Relaxed structures from a DFT study of Si on Al's site at the threading edge (a-type) dislocation in AlN (P63mc)

They can include metastable forms and reference structures, such as a clean host or a free molecule. Learned potentials proposed many of the starting structures, and made any amorphous part.

The defect in the perfect supercell (Al335N336Si, charge +1), relaxed in r2SCAN:
672
Lattice="17.088 -18.8346 0 20.1949 18.8346 0 0 0 9.9566" pbc="T T T"
N 17.088 -17.041 1.781
N 15.536 -14.357 1.886
N 18.64 -14.357 1.886
N 21.745 -14.352 1.886
N 10.876 -11.661 1.884
N 13.984 -11.665 1.884
N 17.088 -11.665 1.888
N 20.191 -11.665 1.884
N 23.3 -11.661 1.884
N 9.321 -8.969 1.883
N 12.429 -8.972 1.883
N 15.535 -8.972 1.884
N 18.64 -8.972 1.884
N 21.746 -8.972 1.883
N 24.854 -8.97 1.883
N 7.767 -6.277 1.883
N 10.874 -6.279 1.883
N 13.981 -6.28 1.883
N 17.088 -6.28 1.883
N 20.194 -6.28 1.883
N 23.301 -6.28 1.882
N 26.409 -6.278 1.882
N 29.517 -6.277 1.883
N 6.212 -3.586 1.884
N 9.32 -3.587 1.883
N 12.427 -3.588 1.882
N 15.534 -3.589 1.882
N 18.641 -3.589 1.882
N 21.748 -3.588 1.882
N 24.856 -3.588 1.882
N 27.963 -3.587 1.883
N 31.071 -3.585 1.884
N 1.549 -0.893 1.886
N 4.656 -0.895 1.888
N 7.764 -0.896 1.884
N 10.872 -0.897 1.883
N 13.98 -0.897 1.882
N 17.088 -0.897 1.881
N 20.195 -0.897 1.881
N 23.303 -0.897 1.882
N 26.41 -0.897 1.883
N 29.519 -0.896 1.884
N 32.627 -0.894 1.888
N 35.734 -0.893 1.886
N 3.101 1.796 1.886
N 6.207 1.793 1.884
N 9.317 1.793 1.883
N 12.426 1.794 1.882
N 15.534 1.794 1.881
N 18.641 1.794 1.881
N 21.749 1.794 1.881
N 24.857 1.794 1.882
N 27.966 1.794 1.883
N 31.075 1.794 1.884
N 34.182 1.796 1.886
N 7.764 4.483 1.884
N 10.872 4.484 1.882
N 13.98 4.485 1.882
N 17.088 4.485 1.881
N 20.195 4.485 1.881
N 23.303 4.485 1.882
N 26.41 4.484 1.883
N 29.518 4.484 1.884
N 32.626 4.482 1.886
N 9.319 7.175 1.883
N 12.427 7.176 1.882
N 15.534 7.176 1.882
N 18.642 7.176 1.882
N 21.749 7.176 1.882
N 24.856 7.176 1.882
N 27.963 7.175 1.883
N 10.874 9.866 1.882
N 13.981 9.867 1.882
N 17.088 9.868 1.882
N 20.195 9.868 1.883
N 23.302 9.867 1.883
N 26.409 9.867 1.883
N 15.536 12.56 1.883
N 18.642 12.559 1.884
N 21.748 12.559 1.884
N 24.854 12.56 1.883
N 17.091 15.253 1.884
N 20.195 15.252 1.886
N 23.299 15.253 1.884
Al 13.974 -15.243 2.484
Al 17.088 -15.229 2.47
Al 20.202 -15.243 2.484
Al 12.425 -12.554 2.475
Al 15.533 -12.551 2.479
Al 18.642 -12.551 2.479
Al 21.75 -12.554 2.475
Al 10.873 -9.865 2.473
Al 13.981 -9.864 2.473
Al 17.088 -9.863 2.475
Al 20.195 -9.864 2.473
Al 23.302 -9.865 2.473
Al 26.409 -9.865 2.472
Al 9.321 -7.175 2.472
Al 12.428 -7.175 2.472
Al 15.535 -7.174 2.472
Al 18.641 -7.174 2.472
Al 21.748 -7.175 2.472
Al 24.855 -7.175 2.472
Al 27.962 -7.175 2.472
Al 4.661 -4.485 2.474
Al 7.768 -4.485 2.473
Al 10.875 -4.485 2.472
Al 13.981 -4.484 2.471
Al 17.088 -4.484 2.471
Al 20.195 -4.484 2.471
Al 23.301 -4.484 2.471
Al 26.408 -4.485 2.472
Al 29.514 -4.485 2.472
Al 3.111 -1.797 2.479
Al 6.216 -1.795 2.475
Al 9.322 -1.794 2.473
Al 12.428 -1.794 2.471
Al 15.535 -1.794 2.471
Al 18.641 -1.793 2.471
Al 21.748 -1.794 2.471
Al 24.855 -1.794 2.471
Al 27.961 -1.794 2.472
Al 31.066 -1.795 2.475
Al 34.172 -1.797 2.479
Al 1.569 0.888 2.47
Al 4.665 0.895 2.479
Al 7.769 0.896 2.473
Al 10.875 0.897 2.472
Al 13.981 0.897 2.471
Al 17.088 0.897 2.471
Al 20.195 0.897 2.471
Al 23.302 0.897 2.471
Al 26.408 0.897 2.472
Al 29.514 0.896 2.473
Al 32.617 0.895 2.479
Al 35.713 0.888 2.47
Al 6.217 3.588 2.475
Al 9.322 3.588 2.473
Al 12.428 3.587 2.471
Al 15.535 3.587 2.471
Al 18.641 3.587 2.471
Al 21.748 3.587 2.471
Al 24.855 3.587 2.471
Al 27.961 3.588 2.473
Al 31.066 3.588 2.475
Al 7.769 6.279 2.473
Al 10.875 6.278 2.472
Al 13.981 6.278 2.471
Al 17.088 6.278 2.471
Al 20.195 6.278 2.471
Al 23.301 6.278 2.471
Al 26.408 6.278 2.472
Al 29.514 6.279 2.473
Al 12.428 8.969 2.471
Al 15.534 8.968 2.471
Al 18.641 8.968 2.471
Al 21.748 8.968 2.472
Al 24.855 8.969 2.472
Al 27.962 8.969 2.472
Al 13.981 11.659 2.472
Al 17.087 11.658 2.472
Al 20.195 11.658 2.473
Al 23.302 11.658 2.473
Al 26.409 11.66 2.472
Al 15.533 14.349 2.473
Al 18.64 14.347 2.475
Al 21.75 14.347 2.475
Al 20.195 17.033 2.484
N 17.088 -15.259 4.36
N 13.984 -15.249 4.381
N 20.192 -15.249 4.381
N 12.43 -12.558 4.375
N 15.536 -12.563 4.378
N 18.639 -12.564 4.378
N 21.746 -12.558 4.375
N 10.875 -9.867 4.373
N 13.982 -9.87 4.374
N 17.088 -9.87 4.374
N 20.193 -9.87 4.373
N 23.301 -9.867 4.372
N 26.408 -9.866 4.372
N 9.32 -7.175 4.372
N 12.428 -7.177 4.372
N 15.534 -7.178 4.372
N 18.641 -7.178 4.372
N 21.747 -7.177 4.372
N 24.855 -7.176 4.372
N 27.963 -7.175 4.372
N 4.658 -4.481 4.374
N 7.766 -4.483 4.373
N 10.873 -4.485 4.372
N 13.981 -4.486 4.372
N 17.088 -4.486 4.371
N 20.195 -4.486 4.371
N 23.302 -4.486 4.371
N 26.41 -4.484 4.372
N 29.517 -4.483 4.372
N 3.102 -1.789 4.378
N 6.211 -1.792 4.374
N 9.319 -1.794 4.372
N 12.426 -1.794 4.371
N 15.534 -1.794 4.371
N 18.641 -1.794 4.371
N 21.749 -1.794 4.371
N 24.856 -1.794 4.371
N 27.964 -1.793 4.372
N 31.072 -1.792 4.374
N 34.181 -1.788 4.378
N 1.543 0.903 4.36
N 4.653 0.899 4.378
N 7.763 0.897 4.373
N 10.872 0.897 4.372
N 13.98 0.897 4.371
N 17.088 0.897 4.371
N 20.195 0.897 4.371
N 23.303 0.897 4.371
N 26.411 0.897 4.372
N 29.52 0.898 4.373
N 32.63 0.899 4.378
N 35.739 0.903 4.36
N 6.211 3.587 4.375
N 9.319 3.587 4.372
N 12.426 3.587 4.371
N 15.534 3.588 4.371
N 18.642 3.588 4.37
N 21.749 3.588 4.371
N 24.857 3.588 4.371
N 27.964 3.587 4.372
N 31.072 3.587 4.375
N 7.766 6.277 4.373
N 10.873 6.278 4.372
N 13.981 6.279 4.371
N 17.088 6.279 4.371
N 20.195 6.279 4.371
N 23.302 6.279 4.371
N 26.41 6.278 4.372
N 29.517 6.278 4.373
N 12.428 8.97 4.371
N 15.535 8.97 4.371
N 18.642 8.97 4.371
N 21.749 8.97 4.372
N 24.856 8.97 4.372
N 27.962 8.969 4.372
N 13.982 11.662 4.372
N 17.089 11.662 4.372
N 20.195 11.662 4.373
N 23.302 11.661 4.373
N 26.408 11.661 4.372
N 15.537 14.354 4.373
N 18.642 14.353 4.375
N 21.748 14.353 4.375
N 20.195 17.044 4.381
Al 17.088 -17.041 4.962
Al 15.534 -14.35 4.965
Al 18.642 -14.35 4.965
Al 21.754 -14.347 4.965
Al 10.872 -11.658 4.962
Al 13.979 -11.658 4.965
Al 17.088 -11.656 4.965
Al 20.196 -11.658 4.965
Al 23.304 -11.658 4.962
Al 9.32 -8.968 4.961
Al 12.427 -8.968 4.962
Al 15.534 -8.967 4.963
Al 18.642 -8.967 4.963
Al 21.749 -8.968 4.962
Al 24.856 -8.968 4.961
Al 7.767 -6.279 4.961
Al 10.874 -6.278 4.961
Al 13.981 -6.278 4.961
Al 17.088 -6.277 4.961
Al 20.195 -6.278 4.961
Al 23.302 -6.278 4.961
Al 26.409 -6.278 4.961
Al 29.515 -6.279 4.961
Al 6.215 -3.589 4.963
Al 9.322 -3.588 4.961
Al 12.428 -3.587 4.961
Al 15.535 -3.587 4.96
Al 18.641 -3.587 4.96
Al 21.748 -3.587 4.96
Al 24.855 -3.588 4.96
Al 27.961 -3.588 4.961
Al 31.068 -3.589 4.963
Al 1.553 -0.897 4.965
Al 4.663 -0.898 4.965
Al 7.769 -0.897 4.963
Al 10.875 -0.897 4.961
Al 13.981 -0.897 4.96
Al 17.088 -0.897 4.96
Al 20.195 -0.897 4.96
Al 23.301 -0.897 4.96
Al 26.408 -0.897 4.961
Al 29.514 -0.897 4.962
Al 32.62 -0.898 4.965
Al 35.73 -0.897 4.965
Al 3.107 1.794 4.965
Al 6.216 1.794 4.965
Al 9.322 1.794 4.962
Al 12.428 1.794 4.96
Al 15.535 1.794 4.96
Al 18.642 1.794 4.96
Al 21.748 1.794 4.96
Al 24.855 1.794 4.96
Al 27.961 1.794 4.962
Al 31.067 1.795 4.965
Al 34.176 1.794 4.965
Al 7.77 4.485 4.962
Al 10.875 4.485 4.961
Al 13.982 4.484 4.96
Al 17.088 4.484 4.96
Al 20.195 4.484 4.96
Al 23.301 4.484 4.96
Al 26.407 4.485 4.961
Al 29.513 4.485 4.962
Al 32.617 4.487 4.965
Al 9.322 7.176 4.961
Al 12.428 7.175 4.96
Al 15.535 7.175 4.96
Al 18.641 7.174 4.96
Al 21.748 7.174 4.96
Al 24.855 7.175 4.961
Al 27.961 7.176 4.961
Al 10.875 9.866 4.961
Al 13.981 9.866 4.961
Al 17.088 9.865 4.961
Al 20.195 9.864 4.961
Al 23.302 9.865 4.961
Al 26.408 9.866 4.961
Al 15.534 12.556 4.962
Al 18.641 12.554 4.962
Al 21.749 12.554 4.962
Al 24.855 12.556 4.962
Al 17.088 15.245 4.965
Al 20.195 15.241 4.965
Al 23.302 15.245 4.965
N 17.088 -17.041 6.853
N 15.544 -14.36 6.874
N 18.631 -14.36 6.874
N 21.744 -14.353 6.865
N 10.876 -11.661 6.863
N 13.985 -11.665 6.866
N 17.088 -11.663 6.864
N 20.191 -11.666 6.865
N 23.299 -11.662 6.862
N 9.322 -8.969 6.861
N 12.429 -8.972 6.862
N 15.535 -8.972 6.863
N 18.64 -8.972 6.863
N 21.746 -8.972 6.862
N 24.854 -8.97 6.861
N 7.767 -6.277 6.861
N 10.874 -6.279 6.861
N 13.981 -6.28 6.861
N 17.088 -6.28 6.861
N 20.194 -6.28 6.861
N 23.301 -6.28 6.861
N 26.409 -6.278 6.861
N 29.517 -6.277 6.861
N 6.212 -3.586 6.863
N 9.32 -3.588 6.861
N 12.427 -3.588 6.861
N 15.534 -3.589 6.86
N 18.641 -3.589 6.86
N 21.748 -3.588 6.86
N 24.856 -3.588 6.861
N 27.963 -3.587 6.861
N 31.071 -3.585 6.862
N 1.55 -0.884 6.874
N 4.657 -0.895 6.865
N 7.764 -0.897 6.863
N 10.872 -0.897 6.861
N 13.98 -0.897 6.86
N 17.088 -0.897 6.86
N 20.195 -0.897 6.86
N 23.303 -0.897 6.86
N 26.41 -0.897 6.861
N 29.519 -0.896 6.862
N 32.626 -0.895 6.864
N 35.733 -0.883 6.874
N 3.094 1.79 6.874
N 6.207 1.793 6.866
N 9.317 1.793 6.862
N 12.425 1.793 6.861
N 15.534 1.794 6.86
N 18.641 1.794 6.86
N 21.749 1.794 6.86
N 24.857 1.794 6.861
N 27.966 1.794 6.862
N 31.076 1.793 6.865
N 34.189 1.79 6.874
N 7.764 4.483 6.862
N 10.872 4.484 6.861
N 13.98 4.485 6.86
N 17.088 4.485 6.86
N 20.195 4.485 6.86
N 23.303 4.485 6.86
N 26.411 4.484 6.861
N 29.519 4.484 6.862
N 32.626 4.482 6.865
N 9.319 7.174 6.861
N 12.427 7.176 6.86
N 15.534 7.176 6.86
N 18.642 7.176 6.86
N 21.749 7.176 6.86
N 24.856 7.176 6.861
N 27.964 7.175 6.861
N 10.874 9.866 6.861
N 13.981 9.867 6.861
N 17.088 9.868 6.861
N 20.195 9.868 6.861
N 23.302 9.868 6.861
N 26.409 9.867 6.861
N 15.536 12.56 6.862
N 18.642 12.56 6.862
N 21.748 12.56 6.862
N 24.854 12.56 6.862
N 17.091 15.254 6.865
N 20.195 15.252 6.865
N 23.299 15.254 6.866
Al 17.088 -15.26 7.44
Al 24.855 -7.175 7.45
Al 27.962 -7.175 7.45
Al 13.981 -4.484 7.45
Al 17.088 -4.484 7.45
Al 20.195 -4.484 7.449
Al 23.301 -4.484 7.449
Al 26.408 -4.485 7.45
Al 12.428 -1.794 7.45
Al 15.535 -1.794 7.449
Al 18.641 -1.793 7.449
Al 21.748 -1.794 7.449
Al 24.855 -1.794 7.45
Al 1.542 0.903 7.44
Al 13.981 0.897 7.449
Al 17.088 0.897 7.449
Al 20.195 0.897 7.449
Al 23.302 0.897 7.449
Al 26.408 0.896 7.45
Al 35.74 0.903 7.44
Al 12.428 3.587 7.45
Al 15.535 3.587 7.449
Al 18.641 3.587 7.449
Al 21.748 3.587 7.449
Al 24.855 3.587 7.45
Al 10.875 6.278 7.45
Al 13.981 6.278 7.449
Al 17.088 6.278 7.449
Al 20.195 6.278 7.449
Al 23.301 6.278 7.449
Al 12.428 8.969 7.45
Al 15.534 8.968 7.45
Al 18.641 8.968 7.45
Al 21.748 8.968 7.45
Al 13.977 -15.245 7.452
Al 20.199 -15.245 7.452
Al 12.426 -12.555 7.453
Al 15.537 -12.555 7.452
Al 18.639 -12.555 7.452
Al 21.75 -12.554 7.453
Al 10.874 -9.865 7.451
Al 13.982 -9.865 7.452
Al 17.088 -9.863 7.452
Al 20.194 -9.865 7.452
Al 23.302 -9.865 7.451
Al 26.409 -9.865 7.45
Al 9.321 -7.175 7.45
Al 12.428 -7.175 7.45
Al 15.535 -7.174 7.451
Al 18.641 -7.174 7.45
Al 21.748 -7.175 7.45
Al 4.661 -4.484 7.452
Al 7.768 -4.485 7.451
Al 10.875 -4.485 7.45
Al 29.515 -4.485 7.451
Al 3.109 -1.793 7.452
Al 6.216 -1.795 7.452
Al 9.322 -1.794 7.451
Al 27.961 -1.794 7.45
Al 31.067 -1.795 7.452
Al 34.174 -1.793 7.452
Al 4.661 0.894 7.452
Al 7.768 0.896 7.452
Al 10.874 0.897 7.45
Al 29.515 0.896 7.451
Al 32.622 0.894 7.452
Al 6.216 3.588 7.453
Al 9.322 3.588 7.451
Al 27.961 3.588 7.451
Al 31.066 3.588 7.453
Al 7.769 6.279 7.451
Al 26.408 6.278 7.45
Al 29.514 6.279 7.451
Al 24.855 8.969 7.45
Al 27.962 8.969 7.45
Al 13.981 11.66 7.45
Al 17.087 11.659 7.451
Al 20.195 11.658 7.451
Al 23.302 11.658 7.451
Al 26.409 11.66 7.451
Al 18.641 14.348 7.452
Al 21.749 14.348 7.453
Al 15.534 14.35 7.451
Al 20.195 17.036 7.452
N 24.855 -7.176 9.35
N 27.963 -7.174 9.35
N 13.981 -4.486 9.35
N 17.088 -4.486 9.35
N 20.195 -4.486 9.35
N 23.302 -4.486 9.35
N 26.41 -4.484 9.35
N 12.426 -1.794 9.35
N 15.534 -1.795 9.349
N 18.641 -1.795 9.349
N 21.749 -1.795 9.349
N 24.857 -1.794 9.35
N 13.979 0.897 9.349
N 17.087 0.897 9.349
N 20.195 0.897 9.349
N 23.304 0.897 9.349
N 12.426 3.587 9.35
N 15.534 3.588 9.349
N 18.642 3.588 9.349
N 21.749 3.588 9.349
N 24.857 3.588 9.35
N 10.873 6.278 9.35
N 13.981 6.279 9.349
N 17.088 6.279 9.349
N 20.195 6.279 9.349
N 23.303 6.279 9.349
N 12.428 8.97 9.35
N 15.535 8.97 9.35
N 18.642 8.971 9.35
N 21.749 8.971 9.35
N 24.856 8.97 9.35
N 17.088 -15.359 9.388
N 13.984 -15.249 9.352
N 20.191 -15.249 9.352
N 12.431 -12.559 9.353
N 15.546 -12.58 9.354
N 18.63 -12.58 9.354
N 21.744 -12.56 9.353
N 10.876 -9.867 9.351
N 13.985 -9.874 9.352
N 17.088 -9.874 9.353
N 20.19 -9.874 9.352
N 23.3 -9.868 9.351
N 26.408 -9.866 9.35
N 9.32 -7.175 9.35
N 12.429 -7.178 9.351
N 15.535 -7.179 9.351
N 18.641 -7.179 9.351
N 21.747 -7.179 9.35
N 4.656 -4.476 9.352
N 7.765 -4.483 9.351
N 10.873 -4.485 9.35
N 29.518 -4.482 9.351
N 3.092 -1.772 9.354
N 6.207 -1.79 9.353
N 9.317 -1.793 9.351
N 27.966 -1.793 9.351
N 31.076 -1.789 9.352
N 34.191 -1.772 9.354
N 4.634 0.899 9.354
N 7.758 0.897 9.352
N 10.87 0.897 9.35
N 26.413 0.897 9.35
N 29.525 0.897 9.352
N 32.649 0.899 9.354
N 1.456 0.953 9.388
N 35.826 0.953 9.388
N 6.209 3.585 9.353
N 9.318 3.587 9.351
N 27.965 3.587 9.351
N 31.074 3.586 9.353
N 7.764 6.277 9.351
N 26.41 6.278 9.35
N 29.518 6.277 9.351
N 27.963 8.97 9.35
N 13.983 11.663 9.35
N 17.089 11.663 9.351
N 20.195 11.663 9.351
N 23.301 11.662 9.351
N 26.407 11.662 9.351
N 15.54 14.358 9.352
N 18.642 14.355 9.352
N 21.748 14.355 9.353
N 20.195 17.045 9.352
Al 21.755 -14.346 9.944
Al 10.873 -11.658 9.941
Al 13.983 -11.663 9.941
Al 17.088 -11.66 9.946
Al 20.193 -11.663 9.941
Al 23.303 -11.658 9.941
Al 9.32 -8.968 9.94
Al 12.429 -8.97 9.94
Al 15.535 -8.969 9.941
Al 18.641 -8.968 9.941
Al 21.747 -8.97 9.94
Al 24.855 -8.968 9.939
Al 7.767 -6.278 9.94
Al 10.875 -6.279 9.939
Al 13.981 -6.278 9.939
Al 17.088 -6.278 9.939
Al 20.195 -6.278 9.939
Al 23.301 -6.279 9.939
Al 26.408 -6.278 9.939
Al 29.516 -6.278 9.939
Al 6.214 -3.587 9.941
Al 9.322 -3.588 9.94
Al 12.428 -3.588 9.939
Al 15.535 -3.587 9.939
Al 18.641 -3.587 9.939
Al 21.748 -3.587 9.939
Al 24.855 -3.588 9.939
Al 27.962 -3.588 9.94
Al 31.068 -3.587 9.941
Al 4.66 -0.897 9.946
Al 7.767 -0.898 9.941
Al 10.874 -0.897 9.939
Al 13.981 -0.897 9.939
Al 17.088 -0.897 9.938
Al 20.195 -0.897 9.938
Al 23.302 -0.897 9.938
Al 26.408 -0.897 9.939
Al 29.515 -0.897 9.941
Al 32.623 -0.897 9.946
Al 6.21 1.794 9.941
Al 9.319 1.794 9.94
Al 12.427 1.794 9.939
Al 15.534 1.794 9.938
Al 18.642 1.794 9.938
Al 21.748 1.794 9.938
Al 24.856 1.794 9.939
Al 27.964 1.794 9.94
Al 31.073 1.794 9.941
Al 7.769 4.485 9.941
Al 10.875 4.484 9.939
Al 13.981 4.484 9.938
Al 17.088 4.484 9.938
Al 20.195 4.484 9.938
Al 23.302 4.484 9.938
Al 26.408 4.484 9.939
Al 29.513 4.485 9.941
Al 32.616 4.488 9.944
Al 9.322 7.175 9.939
Al 12.428 7.175 9.939
Al 15.535 7.175 9.938
Al 18.641 7.175 9.938
Al 21.748 7.175 9.939
Al 24.855 7.175 9.939
Al 27.961 7.176 9.939
Al 10.874 9.866 9.939
Al 13.981 9.866 9.939
Al 17.088 9.865 9.939
Al 20.195 9.865 9.939
Al 23.302 9.865 9.939
Al 26.408 9.867 9.939
Al 15.535 12.558 9.94
Al 18.641 12.555 9.941
Al 21.749 12.555 9.941
Al 24.855 12.558 9.94
Al 20.195 15.239 9.944
Al 17.09 15.25 9.941
Al 23.3 15.25 9.941
Si 17.088 -17.041 9.956
Al 15.517 -14.357 9.954
Al 18.658 -14.357 9.954
Al 1.539 -0.908 9.954
Al 35.743 -0.908 9.954
Al 3.11 1.812 9.954
Al 34.173 1.812 9.954
